Relaxed structures from a DFT study of Cr on Al's site at the antiphase boundary on (112) in RuAl (Pm-3m)

They can include metastable forms and reference structures, such as a clean host or a free molecule. Learned potentials proposed many of the starting structures, and made any amorphous part.

A guest at one site (Al79CrRu80, net moment 1 μB), relaxed in r2SCAN:
160
Lattice="8.4377 0 0 0 10.334 0 0 -1.3438 24.4593" pbc="T T T"
Al 2.113 1.097 0.574
Al 6.325 1.097 0.574
Ru 2.106 3.685 0.577
Ru 6.332 3.685 0.577
Al 2.105 6.26 0.578
Al 6.333 6.26 0.578
Ru 2.106 8.846 0.579
Ru 6.332 8.846 0.579
Ru 0 1.97 1.792
Ru 4.219 1.972 1.786
Cr 0 4.547 1.793
Al 4.219 4.547 1.789
Ru 0 7.123 1.793
Ru 4.219 7.123 1.799
Al 0 9.713 1.79
Al 4.219 9.715 1.79
Ru 2.106 0.246 3.008
Ru 6.332 0.246 3.008
Al 2.105 2.831 3.007
Al 6.333 2.831 3.007
Ru 2.107 5.408 3.009
Ru 6.331 5.408 3.009
Al 2.113 7.995 3.011
Al 6.325 7.995 3.011
Al 0 1.103 4.227
Al 4.219 1.111 4.224
Ru 0 3.688 4.226
Ru 4.219 3.697 4.22
Al 0 6.265 4.217
Al 4.219 6.287 4.241
Ru 0 8.847 4.221
Ru 4.219 8.861 4.228
Ru 2.105 1.977 5.442
Ru 6.333 1.977 5.442
Al 2.113 4.557 5.448
Al 6.325 4.557 5.448
Ru 2.104 7.138 5.442
Ru 6.333 7.138 5.442
Al 2.107 9.726 5.443
Al 6.331 9.726 5.443
Ru 0 5.419 6.65
Ru 0 0.255 6.659
Ru 4.219 0.258 6.654
Al 0 2.826 6.687
Al 4.219 2.836 6.666
Ru 4.219 5.425 6.66
Al 0 8.003 6.673
Al 4.219 8.001 6.669
Al 2.11 1.099 7.895
Al 6.328 1.099 7.895
Ru 2.11 3.694 7.875
Ru 6.327 3.694 7.875
Al 2.108 6.265 7.895
Al 6.33 6.265 7.895
Ru 2.109 8.86 7.873
Ru 6.328 8.86 7.873
Ru 0 1.967 9.129
Ru 4.219 1.97 9.124
Al 0 4.559 9.056
Al 4.219 4.559 9.058
Ru 0 7.136 9.125
Ru 4.219 7.137 9.124
Al 0 9.724 9.057
Al 4.219 9.727 9.055
Al 2.11 2.75 10.252
Al 6.328 2.75 10.252
Al 2.11 7.917 10.25
Al 6.327 7.917 10.25
Ru 2.11 0.169 10.458
Ru 6.328 0.169 10.458
Ru 2.109 5.336 10.457
Ru 6.328 5.336 10.457
Al 0 1.097 11.454
Al 4.219 1.102 11.45
Al 0 6.265 11.451
Al 4.219 6.269 11.451
Ru 0 3.685 11.553
Ru 4.219 3.69 11.554
Ru 0 8.854 11.553
Ru 4.219 8.857 11.554
Ru 2.109 4.061 12.838
Ru 6.329 4.061 12.838
Ru 2.109 9.228 12.837
Ru 6.329 9.228 12.837
Al 2.11 1.483 12.94
Al 6.328 1.483 12.94
Al 2.109 6.649 12.939
Al 6.329 6.649 12.939
Ru 0 2.413 13.935
Ru 4.219 2.414 13.934
Ru 0 7.581 13.933
Ru 4.219 7.581 13.934
Al 0 -0.168 14.14
Al 4.219 -0.168 14.14
Al 0 5 14.14
Al 4.219 5 14.139
Ru 2.11 0.613 15.267
Ru 6.328 0.613 15.267
Al 2.109 3.191 15.334
Al 6.329 3.191 15.334
Ru 2.11 5.78 15.267
Ru 6.328 5.78 15.267
Al 2.109 8.358 15.334
Al 6.329 8.358 15.334
Al 0 1.485 16.494
Al 4.219 1.485 16.493
Ru 0 4.057 16.519
Ru 4.219 4.056 16.516
Al 0 6.654 16.489
Al 4.219 6.652 16.494
Ru 0 9.224 16.517
Ru 4.219 9.222 16.518
Al 2.11 -0.251 17.72
Al 6.328 -0.251 17.72
Ru 2.109 2.325 17.734
Ru 6.328 2.325 17.734
Al 2.111 4.915 17.719
Al 6.327 4.915 17.719
Ru 2.11 7.493 17.734
Ru 6.328 7.493 17.734
Ru 0 0.61 18.944
Ru 4.219 0.61 18.946
Al 0 3.192 18.948
Al 4.219 3.193 18.943
Ru 0 5.779 18.937
Ru 4.219 5.777 18.945
Al 0 8.361 18.944
Al 4.219 8.359 18.947
Ru 2.109 -1.104 20.165
Ru 6.328 -1.104 20.165
Al 2.107 1.478 20.167
Al 6.331 1.478 20.167
Ru 2.111 4.064 20.163
Ru 6.327 4.064 20.163
Al 2.11 6.644 20.166
Al 6.328 6.644 20.166
Al 0 -0.238 21.379
Al 4.219 -0.238 21.383
Ru 0 2.35 21.388
Ru 4.219 2.343 21.376
Al 0 4.936 21.364
Al 4.219 4.927 21.386
Ru 0 7.515 21.379
Ru 4.219 7.511 21.383
Ru 2.105 0.624 22.602
Ru 6.333 0.624 22.602
Al 2.113 3.205 22.599
Al 6.325 3.205 22.599
Ru 2.104 5.784 22.601
Ru 6.333 5.784 22.601
Al 2.107 8.371 22.605
Al 6.331 8.371 22.605
Ru 0 -1.094 23.819
Ru 4.219 -1.107 23.813
Al 0 1.49 23.826
Al 4.219 1.47 23.801
Ru 0 4.067 23.816
Ru 4.219 4.057 23.82
Al 4.219 6.645 23.819
Al 0 6.653 23.816

A guest at one site (Al79CrRu80, net moment 1.5 μB), relaxed in r2SCAN:
160
Lattice="8.4377 0 0 0 10.334 0 0 -1.3438 24.4593" pbc="T T T"
Al 2.109 1.097 0.573
Al 6.329 1.097 0.573
Ru 2.11 3.681 0.575
Ru 6.328 3.681 0.575
Al 2.109 6.264 0.573
Al 6.328 6.264 0.573
Ru 2.109 8.847 0.576
Ru 6.328 8.847 0.576
Ru 0 1.951 1.791
Ru 4.219 1.951 1.791
Al 0 4.535 1.786
Al 4.219 4.535 1.789
Ru 0 7.117 1.791
Ru 4.219 7.118 1.792
Al 0 9.701 1.79
Al 4.219 9.702 1.788
Ru 2.11 0.221 3.007
Ru 6.328 0.221 3.007
Al 2.109 2.805 3.007
Al 6.328 2.805 3.007
Ru 2.109 5.388 3.008
Ru 6.329 5.388 3.008
Al 2.109 7.972 3.009
Al 6.328 7.972 3.009
Al 0 1.081 4.224
Al 4.219 1.08 4.223
Ru 0 3.664 4.219
Ru 4.219 3.662 4.223
Al 0 6.248 4.227
Al 4.219 6.246 4.225
Ru 0 8.83 4.224
Ru 4.219 8.829 4.222
Ru 2.111 1.942 5.439
Ru 6.326 1.942 5.439
Al 2.109 4.521 5.449
Al 6.329 4.521 5.449
Ru 2.11 7.106 5.442
Ru 6.328 7.106 5.442
Al 2.108 9.692 5.443
Al 6.33 9.692 5.443
Ru 0 0.223 6.658
Ru 4.219 0.217 6.652
Al 0 2.795 6.657
Al 4.219 2.793 6.674
Ru 0 5.379 6.658
Ru 4.219 5.378 6.652
Al 0 7.955 6.667
Al 4.219 7.957 6.664
Al 2.112 1.053 7.877
Al 6.326 1.053 7.877
Ru 2.101 3.636 7.884
Ru 6.337 3.636 7.884
Al 2.108 6.211 7.888
Al 6.33 6.211 7.888
Ru 2.11 8.811 7.87
Ru 6.327 8.811 7.87
Al 4.219 4.497 9.048
Al 0 9.651 9.032
Al 4.219 9.659 9.039
Ru 4.219 1.904 9.135
Al 0 4.489 9.059
Ru 0 7.066 9.13
Ru 4.219 7.069 9.114
Ru 0 1.88 9.165
Al 2.118 7.86 10.231
Al 6.32 7.86 10.231
Al 2.111 2.693 10.26
Al 6.327 2.693 10.26
Ru 2.079 0.112 10.418
Ru 6.359 0.112 10.418
Ru 2.108 5.274 10.443
Ru 6.33 5.274 10.443
Cr 0 0.965 11.528
Al 4.219 1.019 11.463
Al 0 6.145 11.467
Al 4.219 6.205 11.452
Ru 0 8.766 11.508
Ru 4.219 8.804 11.529
Ru 0 3.527 11.574
Ru 4.219 3.636 11.557
Ru 2.108 4.132 12.847
Ru 6.33 4.132 12.847
Ru 2.097 9.344 12.813
Ru 6.34 9.344 12.813
Al 2.084 1.584 12.943
Al 6.354 1.584 12.943
Al 2.104 6.75 12.927
Al 6.333 6.75 12.927
Ru 4.219 2.461 13.946
Ru 0 7.645 13.934
Ru 4.219 7.644 13.939
Ru 0 2.479 14.005
Al 0 -0.109 14.144
Al 4.219 -0.119 14.149
Al 4.219 5.047 14.151
Al 0 5.05 14.154
Ru 2.111 0.678 15.276
Ru 6.327 0.678 15.276
Al 2.115 3.255 15.347
Al 6.323 3.255 15.347
Ru 2.111 5.849 15.261
Ru 6.326 5.849 15.261
Al 2.108 8.426 15.326
Al 6.33 8.426 15.326
Al 0 1.531 16.519
Al 4.219 1.53 16.504
Ru 0 4.11 16.523
Ru 4.219 4.106 16.522
Al 0 6.704 16.494
Al 4.219 6.7 16.497
Ru 0 9.271 16.516
Ru 4.219 9.267 16.516
Al 2.109 -0.207 17.722
Al 6.329 -0.207 17.722
Ru 2.112 2.371 17.742
Ru 6.326 2.371 17.742
Al 2.11 4.963 17.72
Al 6.328 4.963 17.72
Ru 2.108 7.537 17.733
Ru 6.329 7.537 17.733
Ru 4.219 0.643 18.949
Al 0 3.228 18.948
Ru 0 5.813 18.948
Ru 4.219 5.813 18.948
Al 0 8.396 18.945
Al 4.219 8.394 18.946
Ru 0 0.644 18.954
Al 4.219 3.229 18.95
Ru 2.109 -1.077 20.167
Ru 6.329 -1.077 20.167
Al 2.11 1.505 20.167
Al 6.327 1.505 20.167
Ru 2.109 4.093 20.167
Ru 6.329 4.093 20.167
Al 2.11 6.674 20.164
Al 6.328 6.674 20.164
Al 0 -0.221 21.385
Al 4.219 -0.22 21.382
Ru 0 2.365 21.383
Ru 4.219 2.364 21.383
Al 0 4.947 21.382
Al 4.219 4.947 21.381
Ru 0 7.531 21.382
Ru 4.219 7.531 21.383
Ru 2.11 0.634 22.599
Ru 6.328 0.634 22.599
Al 2.109 3.217 22.602
Al 6.329 3.217 22.602
Ru 2.109 5.802 22.598
Ru 6.329 5.802 22.598
Al 2.109 8.384 22.602
Al 6.329 8.384 22.602
Ru 0 -1.097 23.817
Ru 4.219 -1.097 23.814
Al 0 1.487 23.817
Al 4.219 1.487 23.817
Ru 0 4.071 23.815
Ru 4.219 4.071 23.815
Al 0 6.654 23.817
Al 4.219 6.653 23.817

A guest at one site (Al79CrRu80, net moment 1.8 μB), relaxed in r2SCAN:
160
Lattice="8.4377 0 0 0 10.334 0 0 -1.3438 24.4593" pbc="T T T"
Al 2.109 1.098 0.576
Al 6.328 1.098 0.573
Ru 2.109 3.682 0.577
Ru 6.328 3.682 0.576
Al 2.109 6.267 0.573
Al 6.328 6.266 0.575
Ru 2.109 8.849 0.577
Ru 6.328 8.849 0.577
Ru 0 1.958 1.792
Ru 4.219 1.958 1.792
Al -0.001 4.542 1.791
Al 4.219 4.542 1.791
Ru 0 7.125 1.794
Ru 4.219 7.125 1.794
Al 0 9.709 1.791
Al 4.219 9.709 1.791
Ru 2.109 0.234 3.012
Ru 6.328 0.234 3.009
Al 2.109 2.816 3.013
Al 6.328 2.817 3.012
Ru 2.109 5.401 3.009
Ru 6.328 5.401 3.011
Al 2.109 7.984 3.013
Al 6.328 7.984 3.014
Al 0 1.098 4.228
Al 4.218 1.098 4.228
Ru 0 3.679 4.226
Ru 4.219 3.679 4.226
Al 0 6.262 4.231
Al 4.219 6.262 4.231
Ru 0 8.846 4.228
Ru 4.219 8.846 4.228
Ru 6.328 1.962 5.445
Al 2.109 4.548 5.442
Ru 2.109 7.129 5.449
Ru 6.328 7.126 5.449
Al 2.109 9.709 5.447
Al 6.328 9.713 5.445
Ru 2.109 1.966 5.452
Al 6.328 4.547 5.452
Ru 0.002 0.243 6.66
Ru 4.217 0.243 6.66
Al 0.002 2.821 6.667
Al 4.217 2.821 6.667
Ru 0.008 5.401 6.667
Ru 4.211 5.401 6.667
Al 0.002 7.982 6.673
Al 4.217 7.982 6.673
Al 2.109 1.08 7.89
Al 6.328 1.068 7.881
Ru 2.109 3.657 7.929
Ru 6.328 3.663 7.881
Al 2.109 6.247 7.897
Al 6.328 6.244 7.897
Ru 2.109 8.844 7.884
Ru 6.328 8.837 7.871
Ru 0.007 1.951 9.117
Ru 4.212 1.951 9.117
Al 4.223 4.539 9.067
Al 8.434 4.539 9.067
Ru 0 7.114 9.13
Ru 4.218 7.114 9.13
Al 4.226 9.702 9.052
Al 8.43 9.702 9.052
Al 6.328 2.735 10.243
Al 6.328 7.906 10.248
Cr 2.109 2.721 10.305
Al 2.109 7.894 10.254
Ru 2.109 0.161 10.424
Ru 6.328 0.164 10.446
Ru 2.109 5.303 10.452
Ru 6.328 5.322 10.462
Al 0.008 1.09 11.446
Al 4.211 1.09 11.446
Ru 4.23 3.665 11.54
Ru 8.426 3.665 11.54
Al 0.004 6.245 11.459
Al 4.215 6.245 11.459
Ru 4.222 8.849 11.545
Ru 8.435 8.849 11.545
Ru 2.109 4.074 12.838
Ru 2.109 9.258 12.814
Ru 6.328 9.254 12.834
Al 2.109 1.524 12.927
Al 6.328 1.516 12.935
Ru 6.328 4.101 12.856
Al 2.109 6.66 12.943
Al 6.328 6.682 12.94
Ru 4.221 2.437 13.937
Ru 8.435 2.437 13.937
Ru 0.004 7.604 13.934
Ru 4.215 7.604 13.934
Al 0.001 -0.146 14.134
Al 4.218 -0.146 14.134
Al 0.01 5.02 14.137
Al 4.209 5.02 14.137
Ru 2.109 0.635 15.255
Ru 6.328 0.631 15.263
Al 2.109 3.212 15.336
Al 6.328 3.208 15.338
Ru 2.109 5.808 15.275
Ru 6.328 5.798 15.263
Al 2.109 8.383 15.329
Al 6.328 8.377 15.332
Al 0.001 1.501 16.492
Al 4.218 1.501 16.492
Ru 0 4.074 16.516
Ru 4.219 4.074 16.516
Al 4.222 6.67 16.493
Al 8.435 6.67 16.493
Ru 0.001 9.24 16.513
Ru 4.218 9.24 16.513
Al 2.109 -0.235 17.715
Al 6.328 -0.239 17.718
Ru 2.109 2.34 17.733
Ru 6.328 2.338 17.734
Al 2.109 4.929 17.722
Al 6.328 4.93 17.719
Ru 2.109 7.509 17.734
Ru 6.328 7.508 17.734
Ru 0 0.621 18.943
Ru 4.219 0.621 18.943
Al 0 3.205 18.943
Al 4.219 3.205 18.943
Ru 0 5.789 18.944
Ru 4.219 5.789 18.944
Al 0 8.372 18.943
Al 4.218 8.372 18.943
Ru 2.109 -1.095 20.163
Ru 6.328 -1.096 20.165
Al 2.109 1.486 20.164
Al 6.328 1.486 20.164
Ru 2.109 4.072 20.165
Ru 6.328 4.071 20.164
Al 2.109 6.654 20.164
Al 6.328 6.653 20.164
Al 0 -0.234 21.38
Al 4.218 -0.234 21.38
Ru 0 2.349 21.38
Ru 4.219 2.349 21.38
Al 0 4.933 21.38
Al 4.219 4.933 21.38
Ru 0 7.517 21.38
Ru 4.219 7.517 21.38
Ru 2.109 0.624 22.598
Ru 6.328 0.624 22.597
Al 2.109 3.207 22.602
Al 6.328 3.207 22.601
Ru 2.109 5.792 22.597
Ru 6.328 5.791 22.598
Al 2.109 8.374 22.601
Al 6.328 8.374 22.602
Ru 0 -1.1 23.815
Ru 4.218 -1.1 23.815
Al 0 1.483 23.816
Al 4.219 1.483 23.816
Ru 0 4.067 23.815
Ru 4.219 4.067 23.815
Al 0 6.65 23.817
Al 4.219 6.65 23.817

A guest at one site (Al79CrRu80, net moment 1.7 μB), relaxed in r2SCAN:
160
Lattice="8.4377 0 0 0 10.334 0 0 -1.3438 24.4593" pbc="T T T"
Al 2.109 1.1 0.574
Al 6.328 1.1 0.574
Ru 2.109 3.683 0.577
Ru 6.328 3.683 0.577
Al 2.11 6.267 0.573
Al 6.327 6.267 0.573
Ru 2.11 8.851 0.576
Ru 6.328 8.851 0.576
Ru 0 1.964 1.792
Ru 4.219 1.964 1.793
Al 0 4.547 1.792
Al 4.219 4.548 1.789
Ru 0 7.132 1.786
Ru 4.219 7.131 1.794
Al 0 9.716 1.79
Al 4.219 9.714 1.792
Ru 2.11 0.241 3.011
Ru 6.328 0.241 3.011
Al 2.108 2.824 3.014
Al 6.33 2.824 3.014
Ru 2.111 5.408 3.009
Ru 6.327 5.408 3.009
Al 2.109 7.99 3.014
Al 6.328 7.99 3.014
Al 0 1.108 4.224
Al 4.219 1.11 4.228
Ru 0 3.694 4.232
Ru 4.219 3.69 4.222
Al 0 6.283 4.207
Al 4.219 6.276 4.233
Ru 0 8.86 4.225
Ru 4.219 8.857 4.227
Al 2.112 4.558 5.445
Al 6.326 4.558 5.445
Al 2.109 9.723 5.45
Al 6.328 9.723 5.45
Ru 2.104 1.975 5.451
Ru 6.334 1.975 5.451
Ru 2.104 7.135 5.453
Ru 6.334 7.135 5.453
Al 4.219 2.823 6.649
Ru 0 0.266 6.66
Ru 4.219 0.256 6.659
Al 0 2.846 6.679
Ru 0 5.431 6.658
Ru 4.219 5.416 6.664
Al 0 8.011 6.669
Al 4.219 8.002 6.672
Al 2.113 1.095 7.9
Al 6.324 1.095 7.9
Ru 2.107 3.694 7.877
Ru 6.331 3.694 7.877
Al 2.108 6.262 7.908
Al 6.33 6.262 7.908
Ru 2.107 8.858 7.878
Ru 6.33 8.858 7.878
Cr 0 4.563 9.031
Ru 0 1.97 9.117
Ru 4.219 1.99 9.123
Al 4.219 4.568 9.06
Ru 0 7.14 9.123
Ru 4.219 7.143 9.131
Al 0 9.731 9.055
Al 4.219 9.736 9.057
Al 2.095 2.764 10.253
Al 6.343 2.764 10.253
Al 2.11 7.923 10.256
Al 6.327 7.923 10.256
Ru 2.107 0.177 10.458
Ru 6.331 0.177 10.458
Ru 2.117 5.343 10.458
Ru 6.32 5.343 10.458
Al 4.219 1.113 11.449
Al 0 6.264 11.439
Al 0 1.108 11.452
Al 4.219 6.29 11.462
Ru 0 8.857 11.55
Ru 0 3.703 11.56
Ru 4.219 3.704 11.554
Ru 4.219 8.869 11.553
Ru 2.11 4.055 12.838
Ru 6.327 4.055 12.838
Ru 2.109 9.226 12.837
Ru 6.329 9.226 12.837
Al 2.107 1.477 12.94
Al 6.33 1.477 12.94
Al 2.105 6.646 12.937
Al 6.332 6.646 12.937
Ru 0 2.406 13.94
Ru 4.219 2.412 13.93
Ru 0 7.578 13.931
Ru 4.219 7.58 13.932
Al 0 -0.171 14.139
Al 4.219 -0.169 14.137
Al 0 4.994 14.139
Al 4.219 4.999 14.14
Ru 2.111 0.609 15.266
Ru 6.327 0.609 15.266
Al 2.11 3.187 15.334
Al 6.327 3.187 15.334
Ru 2.11 5.776 15.263
Ru 6.328 5.776 15.263
Al 2.109 8.354 15.332
Al 6.329 8.354 15.332
Al 0 1.481 16.494
Al 4.219 1.483 16.493
Ru 0 4.053 16.517
Ru 4.219 4.054 16.517
Al 0 6.649 16.491
Al 4.219 6.649 16.493
Ru 0 9.22 16.516
Ru 4.219 9.22 16.516
Al 2.109 -0.255 17.719
Al 6.329 -0.255 17.719
Ru 2.109 2.323 17.734
Ru 6.328 2.323 17.734
Al 2.11 4.912 17.719
Al 6.328 4.912 17.719
Ru 2.109 7.489 17.732
Ru 6.329 7.489 17.732
Ru 0 0.607 18.944
Ru 4.219 0.607 18.945
Al 0 3.19 18.944
Al 4.219 3.19 18.944
Ru 0 5.775 18.944
Ru 4.219 5.775 18.944
Al 0 8.358 18.943
Al 4.219 8.357 18.943
Ru 2.11 -1.107 20.164
Ru 6.328 -1.107 20.164
Al 2.109 1.475 20.164
Al 6.328 1.475 20.164
Ru 2.109 4.061 20.164
Ru 6.329 4.061 20.164
Al 2.109 6.642 20.163
Al 6.329 6.642 20.163
Al 0 -0.242 21.38
Al 4.219 -0.242 21.38
Ru 0 2.342 21.381
Ru 4.219 2.341 21.38
Al 0 4.926 21.38
Al 4.219 4.925 21.379
Ru 0 7.509 21.379
Ru 4.219 7.508 21.379
Ru 2.109 0.619 22.598
Ru 6.328 0.619 22.598
Al 2.109 3.202 22.601
Al 6.328 3.202 22.601
Ru 2.11 5.786 22.598
Ru 6.327 5.786 22.598
Al 2.109 8.369 22.601
Al 6.329 8.369 22.601
Ru 0 -1.102 23.814
Ru 4.219 -1.102 23.815
Al 0 1.481 23.817
Al 4.219 1.482 23.816
Ru 0 4.065 23.815
Ru 4.219 4.065 23.814
Al 4.219 6.649 23.817
Al 0 6.65 23.813

A guest at one site (Al79CrRu80, net moment 1.1 μB), relaxed in r2SCAN:
160
Lattice="8.4377 0 0 0 10.334 0 0 -1.3438 24.4593" pbc="T T T"
Cr 2.109 1.102 0.576
Al 6.328 1.1 0.574
Ru 2.109 3.678 0.576
Ru 6.328 3.676 0.583
Al 2.109 6.268 0.574
Al 6.328 6.268 0.574
Ru 2.109 8.859 0.576
Ru 6.328 8.859 0.57
Ru 0.002 1.964 1.792
Ru 4.217 1.964 1.792
Al 4.222 4.551 1.79
Al 8.435 4.551 1.79
Ru 0.003 7.136 1.79
Ru 4.216 7.136 1.79
Al 0.005 9.722 1.786
Al 4.214 9.722 1.786
Ru 2.109 0.241 3.011
Ru 6.328 0.25 3.004
Al 2.109 2.816 3
Al 6.328 2.837 3.027
Ru 2.109 5.401 3.006
Ru 6.328 5.414 3.011
Al 2.109 7.988 3.011
Al 6.328 7.995 3.009
Al 4.223 1.105 4.228
Al 8.434 1.105 4.228
Ru 0.005 3.685 4.223
Ru 4.213 3.685 4.223
Al 0.002 6.274 4.223
Al 4.217 6.274 4.223
Ru 0.005 8.858 4.223
Ru 4.214 8.858 4.223
Ru 2.109 1.968 5.438
Al 2.109 4.557 5.448
Al 6.328 4.557 5.444
Ru 2.109 7.136 5.447
Ru 6.328 7.14 5.444
Al 6.328 9.725 5.441
Ru 6.328 1.974 5.451
Al 2.109 9.715 5.463
Ru 4.22 0.257 6.658
Ru 8.437 0.257 6.658
Al 0.003 2.835 6.669
Al 4.216 2.835 6.669
Ru 0 5.425 6.656
Ru 4.219 5.425 6.656
Al 0 8.003 6.669
Al 4.219 8.003 6.669
Al 2.109 1.099 7.895
Al 6.328 1.098 7.898
Ru 2.109 3.694 7.874
Ru 6.328 3.694 7.872
Al 2.109 6.264 7.897
Al 6.328 6.266 7.895
Ru 2.109 8.859 7.88
Ru 6.328 8.861 7.873
Ru 0 1.97 9.124
Ru 4.219 1.97 9.124
Al -0.001 4.559 9.057
Al 4.22 4.559 9.057
Ru 0 7.136 9.125
Ru 4.219 7.136 9.125
Al -0.001 9.726 9.058
Al 4.22 9.726 9.058
Al 2.109 2.75 10.25
Al 6.328 2.751 10.251
Al 2.109 7.915 10.254
Al 6.328 7.917 10.25
Ru 2.109 0.168 10.455
Ru 6.328 0.169 10.457
Ru 2.109 5.335 10.458
Ru 6.328 5.336 10.457
Al 0.001 1.099 11.451
Al 4.218 1.099 11.451
Al 0 6.267 11.451
Al 4.219 6.267 11.451
Ru 0 3.688 11.553
Ru 4.219 3.688 11.553
Ru 0 8.854 11.553
Ru 4.219 8.854 11.553
Ru 2.109 4.062 12.837
Ru 6.328 4.062 12.837
Ru 2.109 9.229 12.837
Ru 6.328 9.229 12.837
Al 2.109 1.483 12.94
Al 6.328 1.483 12.938
Al 2.109 6.651 12.939
Al 6.328 6.65 12.94
Ru -0.001 2.415 13.934
Ru 4.219 2.415 13.934
Ru 0 7.581 13.934
Ru 4.219 7.581 13.934
Al 0 -0.167 14.14
Al 4.219 -0.167 14.14
Al 0 5 14.14
Al 4.219 5 14.14
Ru 2.109 0.613 15.267
Ru 6.328 0.614 15.265
Al 2.109 3.193 15.331
Al 6.328 3.191 15.334
Ru 2.109 5.78 15.266
Ru 6.328 5.78 15.267
Al 2.109 8.358 15.334
Al 6.328 8.358 15.334
Al -0.001 1.485 16.493
Al 4.22 1.485 16.493
Ru 0 4.056 16.518
Ru 4.219 4.056 16.518
Al 0 6.652 16.493
Al 4.219 6.652 16.493
Ru 0 9.223 16.517
Ru 4.219 9.223 16.517
Al 2.109 -0.253 17.722
Al 6.328 -0.251 17.719
Ru 2.109 2.327 17.728
Ru 6.328 2.326 17.735
Al 2.109 4.916 17.719
Al 6.328 4.915 17.722
Ru 2.109 7.492 17.734
Ru 6.328 7.493 17.736
Ru 4.22 0.611 18.943
Ru 8.437 0.611 18.943
Al 0 3.192 18.947
Al 4.219 3.192 18.947
Ru 0 5.777 18.945
Ru 4.219 5.777 18.945
Al 0.003 8.361 18.947
Al 4.216 8.361 18.947
Al 2.109 1.486 20.149
Ru 2.109 -1.098 20.172
Ru 6.328 -1.104 20.161
Al 6.328 1.477 20.17
Ru 2.109 4.068 20.163
Ru 6.328 4.063 20.167
Al 2.109 6.646 20.164
Al 6.328 6.646 20.167
Al 4.222 -0.239 21.378
Al 8.434 -0.239 21.378
Ru 0.005 2.34 21.384
Ru 4.214 2.34 21.384
Al 0.002 4.927 21.383
Al 4.216 4.927 21.383
Ru 0.005 7.513 21.384
Ru 4.214 7.513 21.384
Ru 2.109 0.621 22.599
Ru 6.328 0.611 22.604
Al 2.109 3.207 22.6
Al 6.328 3.199 22.603
Ru 2.109 5.794 22.602
Ru 6.328 5.781 22.597
Al 2.109 8.379 22.61
Al 6.328 8.357 22.585
Ru 0.003 -1.101 23.816
Ru 4.216 -1.101 23.816
Al 0.005 1.475 23.821
Al 4.214 1.475 23.821
Ru 0.003 4.06 23.817
Ru 4.216 4.06 23.817
Al 4.222 6.646 23.817
Al 8.435 6.646 23.817
